Relaxed point defects in Ca5Zr3F22 (P21212)

Each is one defect in a periodic cell, named by the atoms that it adds and removes. Nearby atoms may have rearranged, and its site needn't be the most stable one. Unless it was free, the lattice is the bulk crystal's, which may come from another functional.

One interstitial Co atom (Ca20CoF88Zr12, charge +4, atomic moments summing to 1 μB), loosely relaxed in r2SCAN:
121
Lattice="-7.3871 0 -9.8927 -7.3871 0 9.8927 -7.3871 9.9925 0" pbc="T T T"
Ca -7.371 0.022 -9.723
Zr -9.248 2.811 -7.654
Zr -12.865 7.117 -7.668
F -7.83 1.423 -7.089
F -14.37 8.403 -6.998
F -10.711 3.487 -6.289
F -8.031 3.783 -6.225
F -14.083 6.08 -6.178
F -11.497 6.595 -6.183
Ca -14.813 9.896 -5.405
F -9.033 6.077 -5.279
F -13.065 3.943 -4.901
F -9.467 1.044 -4.699
F -12.72 8.941 -4.672
Zr -7.415 5.002 -4.565
Zr -14.79 5.067 -4.475
Ca -11.048 5.088 -4.498
F -7.154 1.618 -3.898
F -9.078 3.909 -3.947
F -13.161 6.155 -3.835
F -15.297 8.455 -3.722
F -17.89 8.799 -3.662
F -10.431 8.812 -3.719
F -4.091 1.118 -3.648
F -11.685 1.185 -3.641
Zr -5.616 2.101 -2.789
F -11.492 3.542 -2.774
F -6.83 3.83 -2.811
F -15.481 6.113 -2.809
F -8.087 6.086 -2.835
F -10.691 6.539 -2.821
F -14.217 3.918 -2.714
Ca -9.518 2.12 -2.559
Ca -12.788 7.894 -2.466
F -5.884 0.155 -2.191
Zr -12.965 2.141 -2.17
Zr -16.586 7.914 -2.214
Zr -9.227 7.921 -2.216
F -13.195 0.115 -1.672
F -16.317 9.972 -1.681
F -9.01 9.95 -1.687
F -14.749 8.078 -1.254
F -7.447 7.998 -1.178
F -18.316 8.471 -1.193
F -10.969 8.539 -1.205
F -11.23 1.563 -1.148
F -14.749 1.989 -1.128
F -9.19 3.817 -1.106
F -16.785 3.871 -1.125
F -6.865 1.96 -0.974
F -12.828 6.12 -0.986
F -5.482 6.241 -1.011
F -4.346 1.632 -0.938
F -5.363 3.848 -0.885
Ca -7.494 5.251 -0.657
F -9.377 6.525 -0.657
F -12.863 3.506 -0.601
Ca -14.783 4.933 -0.562
F -16.559 6.58 -0.608
Ca -18.348 5.287 -0.315
Ca -11.035 4.911 -0.222
Co -5.527 2.453 0.166
Ca -14.866 9.789 0.24
F -1.993 1.551 0.627
F -12.976 8.478 0.624
Ca -18.51 9.982 0.575
F -8.958 1.597 0.658
F -20.398 8.512 0.666
Ca -10.966 9.698 0.75
F -13.015 1.134 1.072
F -6.809 3.295 1.082
F -9.014 8.822 1.089
F -16.607 8.866 1.089
F -5.661 0.992 1.16
F -10.993 3.007 1.23
F -4.138 2.961 1.172
F -14.928 3.395 1.218
F -14.636 6.481 1.199
F -7.204 6.497 1.219
F -18.457 7.024 1.197
F -11.045 6.982 1.239
F -9.127 4.699 1.505
F -17.005 4.735 1.575
F -12.608 5.062 1.683
F -5.172 5.125 1.778
Zr -12.898 7.059 2.197
Zr -9.242 2.801 2.301
Ca -16.514 7.044 2.447
Ca -13.007 2.889 2.463
Ca -9.047 7.031 2.471
F -10.399 1.064 2.764
F -3.09 1.096 2.811
F -14.364 8.442 2.817
F -19.148 8.94 2.786
F -11.79 8.901 2.82
F -7.735 1.495 2.873
Ca -5.592 3.085 3.022
F -7.834 3.823 3.624
F -10.57 3.494 3.68
F -14.128 6.069 3.662
F -11.57 6.532 3.69
F -16.801 8.831 3.858
F -9.492 8.845 3.865
F -5.349 1.079 3.961
F -12.65 1.166 3.997
Zr -18.421 9.922 4.492
F -9.04 6.07 4.614
Ca -14.767 9.931 4.559
Zr -11.1 9.943 4.571
F -13.145 3.804 4.77
F -9.366 1.055 5.135
Ca -11.077 5.061 5.334
F -12.759 8.895 5.256
F -9.031 3.902 5.905
F -13.158 6.05 6.035
F -6.963 1.555 6.26
F -15.215 8.472 6.256
F -11.485 3.428 6.919
F -10.66 6.45 7.149
Ca -9.149 2.125 7.316
Ca -12.844 7.948 7.411

One interstitial Al atom (AlCa20F88Zr12, charge +3), loosely relaxed in r2SCAN:
121
Lattice="-7.3871 0 -9.8927 -7.3871 0 9.8927 -7.3871 9.9925 0" pbc="T T T"
F -8.83 1.623 -9.236
Zr -12.872 7.11 -7.664
Zr -9.321 2.828 -7.371
F -14.294 8.63 -7.139
F -7.825 1.457 -6.973
F -14.248 6.223 -6.265
F -11.601 6.468 -6.188
F -5.321 1.069 -6.053
F -10.7 3.31 -6.017
F -8.024 3.706 -6.004
F -16.824 8.794 -5.916
Ca -7.362 0.002 -5.3
F -13.122 3.955 -5.321
F -9.038 6.036 -5.231
F -9.364 1.11 -4.778
Zr -14.795 4.964 -4.619
F -12.704 8.947 -4.645
Ca -11.111 5.008 -4.505
Zr -7.402 4.998 -4.466
F -11.57 1.421 -3.853
F -13.198 6.109 -3.937
F -9.066 3.933 -3.779
F -4.245 1.313 -3.726
F -6.878 1.543 -3.631
F -15.232 8.517 -3.644
F -17.829 9.078 -3.585
F -10.444 9.058 -3.573
F -10.646 6.632 -3.015
F -14.107 3.88 -2.915
F -15.506 6.1 -2.933
F -8.035 6.122 -2.804
F -11.556 3.665 -2.658
F -6.708 3.92 -2.736
Ca -12.762 7.936 -2.552
Zr -12.899 2.104 -2.465
Ca -9.27 2.101 -2.42
Zr -16.64 7.91 -2.266
Zr -9.211 7.892 -2.201
Zr -5.544 2.137 -2.145
F -13.073 0.118 -1.968
F -5.732 0.089 -1.677
F -16.359 9.875 -1.581
F -14.845 1.73 -1.534
F -9.014 9.815 -1.434
F -3.764 1.549 -1.163
F -11.278 1.616 -1.232
F -7.327 1.935 -1.165
F -12.646 6.113 -1.198
F -14.801 7.873 -1.23
F -7.357 7.957 -1.208
F -18.341 8.423 -1.195
F -10.989 8.382 -1.194
F -9.259 3.84 -0.992
F -5.37 6.098 -1.026
Ca -14.69 5.541 -0.815
F -16.812 6.377 -0.808
F -16.038 3.69 -0.715
F -9.312 6.483 -0.678
F -13.371 3.422 -0.632
F -5.463 3.475 -0.561
Ca -7.351 5.041 -0.556
Ca -11.029 4.954 -0.205
Ca -3.701 4.931 -0.077
Al -14.826 2.556 0.014
Ca -14.764 9.958 0.199
Ca -7.453 9.427 0.498
Ca -11.19 9.891 0.526
Ca -18.345 9.978 0.484
F -9.175 1.473 0.588
F -13.654 1.383 0.71
F -13.05 8.448 0.683
F -20.195 8.561 0.668
F -5.626 1.111 0.999
F -16.516 8.811 1.053
F -11.133 2.922 1.158
F -7.547 3.45 1.178
F -14.675 6.509 1.2
F -7.268 6.734 1.158
F -18.456 6.874 1.244
F -11.149 6.91 1.166
F -9.364 8.818 1.226
F -3.581 2.966 1.276
F -14.826 3.52 1.477
F -12.671 5.043 1.613
F -9.538 4.843 1.674
F -5.369 5.089 1.663
F -16.89 4.813 1.924
Zr -9.267 2.824 2.152
Zr -12.912 7.045 2.225
Ca -5.7 2.848 2.413
Ca -9.254 6.989 2.526
Ca -16.499 7.068 2.522
F -10.43 1.039 2.75
F -2.996 0.995 2.714
Ca -12.857 3.012 2.704
F -7.807 1.439 2.77
F -11.736 8.809 2.84
F -14.366 8.368 2.931
F -19.078 8.841 2.856
F -10.68 3.414 3.634
F -14.153 5.973 3.638
F -11.535 6.416 3.646
F -8.037 3.761 3.654
F -5.292 1.049 3.798
F -16.83 8.838 3.961
Ca -14.737 9.944 4.491
Zr -18.442 9.99 4.52
Zr -11.044 9.978 4.503
F -9.104 5.967 4.604
F -13.089 3.882 4.792
F -9.37 1.106 5.113
F -12.681 8.957 5.27
Ca -11.084 4.965 5.381
F -6.812 1.578 5.968
F -9.039 3.85 6.017
F -13.151 6.123 5.972
F -15.255 8.549 6.26
F -10.696 6.663 6.829
Ca -9.504 1.96 7.216
F -11.4 3.566 7.221
Ca -12.811 7.868 7.412

One interstitial Al atom (AlCa20F88Zr12, charge +1), loosely relaxed in r2SCAN:
121
Lattice="-7.3871 0 -9.8927 -7.3871 0 9.8927 -7.3871 9.9925 0" pbc="T T T"
F -9.552 4.904 -7.9
Zr -12.919 7.114 -7.659
Zr -9.379 2.921 -7.123
F -14.354 8.549 -7.076
F -7.824 1.561 -6.835
F -7.75 3.984 -6.364
F -11.123 3.523 -6.163
F -14.244 6.197 -6.204
F -11.659 6.606 -6.12
F -5.349 1.135 -5.98
F -16.849 8.86 -5.922
F -9.085 6.005 -5.268
Ca -14.8 9.963 -5.291
F -13.266 3.905 -5.157
F -12.792 8.938 -4.671
F -9.498 1.097 -4.631
Zr -14.846 5.004 -4.54
Zr -7.36 5.042 -4.546
Ca -11.185 5.057 -4.538
F -8.967 3.775 -4.121
F -13.228 6.139 -3.842
F -11.814 1.061 -3.669
F -4.291 1.144 -3.666
F -10.524 8.794 -3.742
F -6.953 1.516 -3.648
F -15.286 8.449 -3.646
F -17.89 8.865 -3.604
F -11.446 3.378 -3.047
F -10.691 6.506 -2.887
F -14.147 3.948 -2.758
F -6.752 3.894 -2.813
F -8.123 5.972 -2.815
F -15.551 6.079 -2.84
Ca -9.285 2.129 -2.461
Ca -12.72 7.993 -2.5
Zr -9.19 7.826 -2.306
Zr -12.91 2.141 -2.238
Zr -5.591 2.133 -2.193
Zr -16.627 7.888 -2.172
F -5.843 0.094 -1.686
F -16.303 9.889 -1.672
F -13.224 0.129 -1.647
F -7.363 7.929 -1.298
F -11.181 1.511 -1.244
F -3.877 1.538 -1.212
F -7.363 1.992 -1.158
F -14.772 7.881 -1.21
F -10.835 8.57 -1.238
F -9.318 3.908 -1.088
F -18.316 8.488 -1.134
F -14.723 2.066 -1.029
F -5.376 6.105 -0.963
F -12.614 6.281 -1.041
F -16.597 3.711 -0.911
F -12.645 3.584 -0.836
Ca -14.602 5.441 -0.791
F -9.292 6.53 -0.676
F -5.462 3.511 -0.634
Ca -7.363 5.011 -0.576
F -16.736 6.411 -0.65
Ca -11.003 5.045 -0.099
F -1.806 1.136 0.003
Ca -3.701 4.929 0.033
Ca -7.332 9.704 0.188
Ca -14.782 9.979 0.215
Al -15.812 2.7 0.324
Ca -11.098 0.07 0.612
F -20.294 8.452 0.628
F -12.985 8.501 0.643
Ca -11.12 9.976 0.625
F -9.169 1.489 0.663
F -14.502 3.815 0.763
F -13.152 1.146 1.049
F -16.568 8.844 0.997
F -5.658 1.115 1.062
F -9.16 8.864 1.133
F -11.076 3.007 1.186
F -7.547 3.465 1.2
F -14.603 6.556 1.226
F -7.27 6.59 1.183
F -11.077 7.035 1.241
F -3.66 2.942 1.319
F -18.477 6.914 1.297
F -9.499 4.912 1.71
F -5.345 5.082 1.751
F -12.572 5.151 1.816
Zr -9.276 2.874 2.214
Zr -12.878 7.167 2.251
Ca -13.018 2.944 2.492
Ca -5.695 2.86 2.484
Ca -16.472 7.124 2.471
Ca -9.13 7.092 2.512
F -10.466 1.092 2.788
F -14.364 8.571 2.818
F -19.16 8.927 2.796
F -11.753 8.941 2.818
F -3.029 1.051 2.872
F -7.837 1.507 2.898
F -10.661 3.46 3.666
F -8.075 3.858 3.681
F -11.533 6.623 3.745
F -14.142 6.299 3.763
F -5.371 1.066 3.93
F -16.859 8.898 3.861
Zr -18.506 9.986 4.509
Zr -11.126 9.94 4.583
Ca -14.79 9.973 4.59
F -13.076 3.962 4.702
F -9.117 6.057 4.66
F -9.439 1.063 5.163
Ca -11.099 5.01 5.35
F -12.768 8.847 5.25
F -9.064 3.863 6.029
F -15.275 8.23 6.034
F -13.137 6.1 6.082
F -7.032 1.556 6.326
F -11.49 3.486 7.043
F -10.695 6.548 7.029
Ca -9.455 1.966 7.264
Ca -12.733 7.868 7.482
F -16.166 9.832 7.834

One interstitial Al atom (AlCa20F88Zr12, charge +2, atomic moments summing to 0.8 μB), loosely relaxed in r2SCAN:
121
Lattice="-7.3871 0 -9.8927 -7.3871 0 9.8927 -7.3871 9.9925 0" pbc="T T T"
F -8.792 1.588 -9.239
F -9.536 4.839 -7.979
Zr -12.876 7.112 -7.673
Zr -9.328 2.822 -7.373
F -14.281 8.635 -7.155
F -7.78 1.461 -6.978
F -14.252 6.236 -6.264
F -11.607 6.479 -6.187
F -5.315 1.06 -6.062
F -10.773 3.343 -6.06
F -8.012 3.699 -5.993
F -16.783 8.813 -5.932
F -13.145 3.967 -5.318
Ca -14.747 9.978 -5.309
F -9.043 6.029 -5.241
F -9.319 1.092 -4.725
F -12.694 8.946 -4.652
Zr -14.806 4.976 -4.612
Ca -11.126 4.987 -4.5
Zr -7.402 4.992 -4.475
F -13.205 6.128 -3.938
F -11.543 1.395 -3.846
F -9.08 3.934 -3.784
F -4.245 1.324 -3.73
F -6.856 1.535 -3.637
F -15.2 8.517 -3.625
F -17.807 9.023 -3.596
F -10.445 9.061 -3.579
F -10.653 6.637 -3.032
F -14.138 3.929 -2.908
F -15.513 6.115 -2.931
F -8.038 6.112 -2.807
F -6.709 3.911 -2.738
F -11.53 3.721 -2.589
Ca -12.782 7.941 -2.544
Zr -12.902 2.117 -2.449
Ca -9.277 2.088 -2.437
Zr -16.639 7.903 -2.262
Zr -9.22 7.876 -2.208
Zr -5.539 2.138 -2.15
F -13.08 0.072 -1.921
F -5.72 0.092 -1.673
F -16.343 9.878 -1.602
F -14.854 1.722 -1.491
F -9.01 9.817 -1.462
F -3.747 1.55 -1.168
F -11.219 1.61 -1.226
F -7.321 1.923 -1.174
F -12.648 6.14 -1.182
F -14.801 7.885 -1.214
F -7.37 7.933 -1.21
F -18.326 8.422 -1.187
F -10.985 8.392 -1.197
F -9.234 3.827 -0.98
F -5.36 6.09 -1.021
Ca -14.687 5.534 -0.815
F -16.806 6.365 -0.796
F -16.072 3.678 -0.717
F -9.327 6.464 -0.692
F -13.404 3.494 -0.606
F -5.471 3.469 -0.561
Ca -7.346 5.041 -0.556
Ca -11.043 4.912 -0.232
Ca -3.686 4.903 -0.069
Al -14.823 2.575 0.026
Ca -14.773 9.953 0.199
Ca -7.441 9.48 0.433
Ca -10.982 0.021 0.466
Ca -11.184 9.906 0.541
F -9.162 1.483 0.595
F -13.613 1.44 0.747
F -13.048 8.448 0.68
F -20.207 8.566 0.655
F -5.636 1.11 0.997
F -16.537 8.823 1.048
F -11.147 2.911 1.159
F -3.603 2.938 1.245
F -7.538 3.456 1.194
F -14.675 6.506 1.202
F -7.274 6.709 1.159
F -18.471 6.875 1.233
F -11.147 6.898 1.154
F -9.336 8.82 1.186
F -14.836 3.555 1.468
F -12.669 5.038 1.61
F -9.546 4.84 1.667
F -5.373 5.084 1.677
Zr -9.267 2.828 2.158
Zr -12.9 7.048 2.226
Ca -5.674 2.847 2.424
Ca -9.254 7.008 2.513
Ca -16.516 7.071 2.506
F -10.438 1.039 2.736
F -2.991 0.969 2.7
Ca -12.891 2.999 2.696
F -7.816 1.443 2.782
F -19.068 8.846 2.836
F -11.726 8.791 2.834
F -14.369 8.371 2.922
F -10.677 3.412 3.632
F -14.142 5.978 3.638
F -11.529 6.404 3.639
F -8.05 3.773 3.663
F -5.312 1.041 3.8
F -16.829 8.84 3.958
Ca -14.728 9.949 4.508
Zr -18.438 9.991 4.515
Zr -11.034 9.991 4.517
F -9.11 5.981 4.606
F -13.085 3.869 4.799
F -9.385 1.106 5.093
F -12.692 8.955 5.278
Ca -11.091 4.956 5.375
F -6.905 1.559 6.013
F -9.054 3.857 6.019
F -13.143 6.111 5.975
F -15.268 8.528 6.253
F -10.696 6.636 6.851
Ca -9.461 1.951 7.216
F -11.388 3.577 7.245
Ca -12.799 7.867 7.416

One interstitial Fe atom (Ca20F88FeZr12, charge +2, atomic moments summing to 3.9 μB), loosely relaxed in r2SCAN:
121
Lattice="-7.3871 0 -9.8927 -7.3871 0 9.8927 -7.3871 9.9925 0" pbc="T T T"
Ca -14.773 9.99 -9.647
Zr -9.109 2.724 -7.654
Zr -13.049 7.263 -7.655
Fe -11.08 4.992 -7.415
F -7.782 1.303 -7.096
F -14.378 8.682 -7.095
F -10.49 3.52 -6.157
F -11.667 6.466 -6.158
F -7.897 3.612 -6.141
F -14.258 6.373 -6.143
F -5.345 1.1 -5.957
F -16.815 8.887 -5.958
F -13.063 4.013 -5.334
F -9.095 5.975 -5.332
Ca -14.774 9.99 -5.24
F -9.428 1.044 -4.604
Zr -14.779 5.005 -4.56
Zr -7.379 4.982 -4.56
F -12.732 8.944 -4.603
Ca -11.079 4.993 -4.36
F -9.016 3.895 -3.874
F -13.142 6.092 -3.876
F -4.278 1.274 -3.673
F -17.881 8.713 -3.673
F -11.708 1.101 -3.648
F -6.911 1.544 -3.635
F -15.249 8.441 -3.637
F -10.452 8.888 -3.647
F -14.096 3.869 -2.873
F -8.061 6.118 -2.873
F -11.485 3.444 -2.84
F -6.715 3.922 -2.815
F -15.444 6.063 -2.815
F -10.673 6.544 -2.842
Ca -9.322 2.095 -2.443
Ca -12.837 7.892 -2.442
Zr -12.949 2.088 -2.171
Zr -5.558 2.142 -2.17
Zr -16.601 7.844 -2.171
Zr -9.21 7.9 -2.171
F -5.754 0.112 -1.678
F -16.404 9.874 -1.679
F -13.161 0.076 -1.632
F -8.998 9.911 -1.63
F -11.192 1.541 -1.189
F -3.802 1.614 -1.182
F -14.729 1.944 -1.151
F -7.356 1.967 -1.182
F -14.803 8.019 -1.184
F -18.357 8.374 -1.182
F -10.967 8.445 -1.188
F -16.604 3.832 -1.068
F -9.334 3.863 -1.056
F -12.824 6.123 -1.058
F -5.554 6.156 -1.065
F -7.429 8.043 -1.15
F -12.859 3.511 -0.667
F -9.3 6.475 -0.667
F -5.493 3.534 -0.611
Ca -14.72 4.983 -0.589
Ca -7.439 5.005 -0.588
F -16.666 6.453 -0.611
Ca -11.08 4.994 -0.19
Ca -14.773 9.989 0.144
Ca -11.066 0.029 0.533
Ca -11.093 9.958 0.533
F -1.839 1.492 0.642
F -20.319 8.496 0.643
F -9.166 1.461 0.666
F -12.992 8.526 0.665
F -5.605 1.133 1
F -16.555 8.854 1
F -12.983 1.116 1.066
F -7.567 3.423 1.144
F -14.593 6.564 1.144
F -9.175 8.872 1.066
F -11.046 3.014 1.154
F -14.851 3.362 1.212
F -7.309 6.626 1.212
F -11.113 6.974 1.154
F -3.599 3.26 1.314
F -18.559 6.727 1.316
F -9.497 4.904 1.688
F -12.662 5.083 1.687
F -16.607 4.932 1.927
F -5.551 5.056 1.922
Zr -9.281 2.872 2.181
Zr -12.879 7.114 2.181
Ca -5.859 2.736 2.473
Ca -12.931 2.88 2.483
Ca -9.228 7.108 2.483
Ca -16.301 7.25 2.473
F -10.453 1.092 2.823
F -11.708 8.895 2.823
F -3.037 1.138 2.872
F -7.82 1.487 2.875
F -14.34 8.5 2.874
F -19.123 8.848 2.873
F -10.638 3.46 3.641
F -7.958 3.857 3.627
F -14.2 6.13 3.628
F -11.521 6.526 3.641
F -5.34 1.077 3.929
F -16.82 8.91 3.929
Zr -11.078 0.035 4.583
Ca -14.773 9.989 4.598
Zr -11.081 9.952 4.583
F -13.07 3.948 4.661
F -9.086 6.04 4.66
F -9.406 1.094 5.241
F -12.754 8.894 5.241
Ca -11.079 4.994 5.292
F -9.015 3.864 5.953
F -13.143 6.122 5.955
F -6.94 1.49 6.269
F -15.22 8.498 6.27
F -11.491 3.629 7.133
F -10.667 6.357 7.132
Ca -9.263 2.069 7.42
Ca -12.895 7.917 7.42
Ca -11.079 4.993 9.064

One interstitial Fe atom (Ca20F88FeZr12, charge +4, atomic moments summing to 2 μB), loosely relaxed in r2SCAN:
121
Lattice="-7.3871 0 -9.8927 -7.3871 0 9.8927 -7.3871 9.9925 0" pbc="T T T"
Ca -7.313 0.002 -9.686
Zr -12.911 7.071 -7.657
Zr -9.184 2.872 -7.361
F -7.862 1.297 -7.252
F -14.344 8.285 -6.812
F -14.124 5.826 -6.324
F -11.559 6.412 -6.244
F -5.392 1.067 -6.112
F -10.537 3.422 -5.972
F -7.853 3.531 -6.004
Ca -14.813 9.946 -5.392
F -8.967 5.995 -5.309
F -13.077 3.851 -5.027
F -9.434 1.053 -4.601
F -12.714 8.994 -4.634
Zr -14.761 4.974 -4.487
Ca -11.061 5.038 -4.462
Zr -7.363 5.017 -4.462
F -13.16 6.148 -3.96
F -4.283 1.41 -3.931
F -7.086 1.684 -3.903
F -9.007 3.942 -3.795
F -11.72 1.251 -3.657
F -15.285 8.508 -3.691
F -17.937 8.775 -3.613
F -10.435 9.15 -3.602
F -10.691 6.707 -3.006
F -8.073 6.21 -2.863
F -15.381 6.133 -2.822
F -11.51 3.572 -2.723
F -14.151 3.941 -2.707
Zr -5.675 2.219 -2.632
F -6.765 4.025 -2.626
Ca -12.83 7.928 -2.531
Ca -9.405 2.132 -2.401
Zr -16.567 7.867 -2.229
Zr -9.234 7.974 -2.233
Zr -12.961 2.159 -2.144
F -5.762 0.236 -2.001
F -13.23 0.139 -1.67
F -16.47 9.885 -1.653
F -3.731 1.492 -1.52
F -8.997 9.948 -1.534
F -7.25 2.004 -1.297
F -11.247 1.529 -1.172
F -14.847 2.044 -1.157
F -5.705 6.148 -1.234
F -14.762 8.116 -1.232
F -7.474 8.06 -1.161
F -11.015 8.5 -1.21
F -12.806 6.182 -1.065
F -18.36 8.212 -1.148
F -9.32 3.871 -0.999
F -16.503 6.401 -0.656
F -9.41 6.551 -0.713
F -5.168 3.344 -0.609
F -12.89 3.493 -0.56
Ca -14.625 5.028 -0.476
Ca -7.553 5.133 -0.504
Ca -11.083 5.004 -0.21
Fe -3.757 2.408 -0.006
Ca -7.422 0.056 0.073
F -9.157 1.518 0.545
Ca -18.432 9.915 0.549
F -2.297 1.524 0.621
F -4.941 1.258 0.691
F -20.399 8.47 0.701
Ca -10.974 9.359 0.838
F -13.144 8.624 0.867
F -12.945 1.132 0.985
F -16.449 8.878 1.048
F -11.015 3.046 1.139
F -15 3.358 1.242
F -7.459 3.446 1.168
F -14.655 6.536 1.238
F -7.297 6.585 1.226
F -18.442 7.031 1.233
F -11.115 7.08 1.239
F -8.926 8.844 1.224
F -5.294 5.148 1.432
F -3.808 3.218 1.573
F -12.667 5.089 1.563
F -9.428 4.89 1.671
F -16.815 4.826 1.941
Zr -9.251 2.844 2.142
Zr -12.944 7.038 2.295
Ca -12.944 2.875 2.383
Ca -16.525 7.105 2.488
F -7.693 1.412 2.632
Ca -9.082 7.02 2.585
F -10.423 1.063 2.702
Ca -5.874 3.101 2.752
F -19.136 8.853 2.826
F -3.022 1.107 2.888
F -11.819 8.859 2.957
F -14.398 8.211 3.157
F -10.629 3.446 3.609
F -14.05 5.764 3.602
F -11.51 6.435 3.648
F -5.335 1.151 3.843
F -7.986 3.636 3.769
F -16.862 8.849 3.935
F -9.513 8.874 3.944
Zr -11.089 0.015 4.452
Ca -7.38 0.022 4.483
Zr -3.726 0.027 4.624
F -9.004 6.026 4.681
F -9.37 1.145 5.009
F -13.088 3.759 4.994
Ca -11.057 4.969 5.318
F -12.799 9.03 5.302
F -13.129 6.177 5.926
F -9.044 3.91 6.108
F -6.961 1.563 6.244
F -15.24 8.631 6.27
Ca -9.103 1.898 7.119
F -11.553 3.626 7.1
F -10.595 6.353 7.132
Ca -12.962 7.993 7.369
F -9.983 3.582 9.227
Ca -11.175 5.611 9.398

One interstitial Fe atom (Ca20F88FeZr12, atomic moments summing to 2.1 μB), loosely relaxed in r2SCAN:
121
Lattice="-7.3871 0 -9.8927 -7.3871 0 9.8927 -7.3871 9.9925 0" pbc="T T T"
Ca -14.765 9.965 -9.672
Zr -9.226 2.875 -7.703
Zr -12.921 7.138 -7.694
F -14.365 8.57 -7.099
F -7.808 1.495 -7.016
F -7.923 3.853 -6.256
F -10.486 3.46 -6.194
F -14.184 6.291 -6.197
F -11.543 6.533 -6.244
F -5.346 1.114 -5.98
F -16.851 8.889 -6.006
F -12.953 4.059 -5.62
F -9.027 6.063 -5.273
Ca -14.783 9.987 -5.332
F -12.766 8.909 -4.652
F -9.429 1.041 -4.621
Zr -14.797 5.024 -4.562
Ca -11.01 5.016 -4.58
Zr -7.363 4.999 -4.564
F -8.989 3.875 -3.934
F -13.075 5.981 -3.877
F -4.311 1.167 -3.677
F -6.914 1.54 -3.683
F -15.276 8.443 -3.707
F -17.911 8.753 -3.714
F -10.493 8.83 -3.675
F -11.699 1.086 -3.634
F -11.482 3.504 -2.88
F -10.653 6.492 -2.875
F -6.715 3.909 -2.819
F -15.441 6.089 -2.815
F -8.051 6.075 -2.831
F -14.24 3.857 -2.692
Ca -9.332 2.118 -2.467
Ca -12.828 7.847 -2.485
Zr -5.562 2.116 -2.202
Zr -16.608 7.843 -2.226
Zr -9.22 7.871 -2.199
Zr -12.932 2.108 -2.083
F -5.796 0.074 -1.73
F -16.375 9.88 -1.737
F -9.004 9.885 -1.668
F -13.142 0.059 -1.624
F -3.829 1.529 -1.188
F -11.14 1.556 -1.169
F -7.367 1.951 -1.21
F -14.798 8.009 -1.232
F -7.412 8.012 -1.216
F -18.331 8.433 -1.203
F -10.977 8.425 -1.205
F -14.749 1.935 -1.091
F -9.32 3.884 -1.074
F -5.461 6.126 -1.074
F -16.713 3.864 -1.019
F -12.838 6.137 -1.033
F -9.305 6.49 -0.661
F -5.489 3.492 -0.619
F -12.833 3.552 -0.607
Ca -14.774 4.995 -0.59
Ca -7.401 5.034 -0.63
F -16.674 6.488 -0.647
Ca -11.074 5.008 -0.186
Ca -14.787 9.946 0.116
F -20.368 8.491 0.633
F -13.002 8.489 0.636
Ca -11.067 9.947 0.567
Ca -18.468 9.985 0.575
F -9.141 1.453 0.683
F -1.795 1.453 0.678
F -5.635 1.073 0.973
F -16.538 8.848 1.018
F -9.154 8.834 1.037
F -13.001 1.116 1.066
F -7.568 3.454 1.101
F -11.054 3.002 1.178
F -3.639 3.042 1.178
F -14.883 3.441 1.18
F -14.641 6.518 1.189
F -7.272 6.546 1.188
F -18.499 6.974 1.189
F -11.102 6.999 1.207
F -9.526 4.908 1.647
F -5.303 5.12 1.628
F -16.858 4.903 1.67
F -12.649 5.096 1.708
Zr -9.27 2.885 2.185
Ca -5.659 2.909 2.174
Zr -12.909 7.119 2.19
Ca -16.531 7.083 2.416
Ca -13.018 2.893 2.452
Ca -9.123 7.081 2.472
F -10.423 1.084 2.827
F -3.051 1.097 2.835
F -14.395 8.495 2.809
F -19.147 8.911 2.817
F -11.799 8.954 2.823
F -7.791 1.552 2.917
F -8.005 3.947 3.545
F -10.625 3.464 3.647
F -14.15 6.189 3.679
F -11.567 6.574 3.678
F -5.324 1.262 3.929
F -16.87 8.847 3.891
Zr -11.108 0.001 4.549
Ca -14.874 9.882 4.51
F -13.084 3.938 4.649
F -9.125 6.049 4.614
Zr -11.085 9.989 4.55
F -9.441 1.05 5.228
F -12.806 8.984 5.21
Fe -6.32 2.648 5.319
Ca -11.079 4.992 5.324
F -9.084 3.873 5.963
F -13.133 6.124 5.985
F -15.278 8.426 6.2
F -7.161 1.307 6.392
F -11.511 3.504 7.056
F -10.669 6.445 7.063
Ca -12.816 7.899 7.433
Ca -9.329 2.117 7.478
Ca -11.079 5.026 9.672
